Relaxed crystal structures

ZrSe2 (P-3m1), relaxed in vdW-DF-cx:
{"group": "P-3m1", "cell": {"a": 3.738, "c": 6.092}, "sites": [["Zr", "1a", 0, 0, 0], ["Se", "2d", "1/3", "2/3", 0.2623]]}
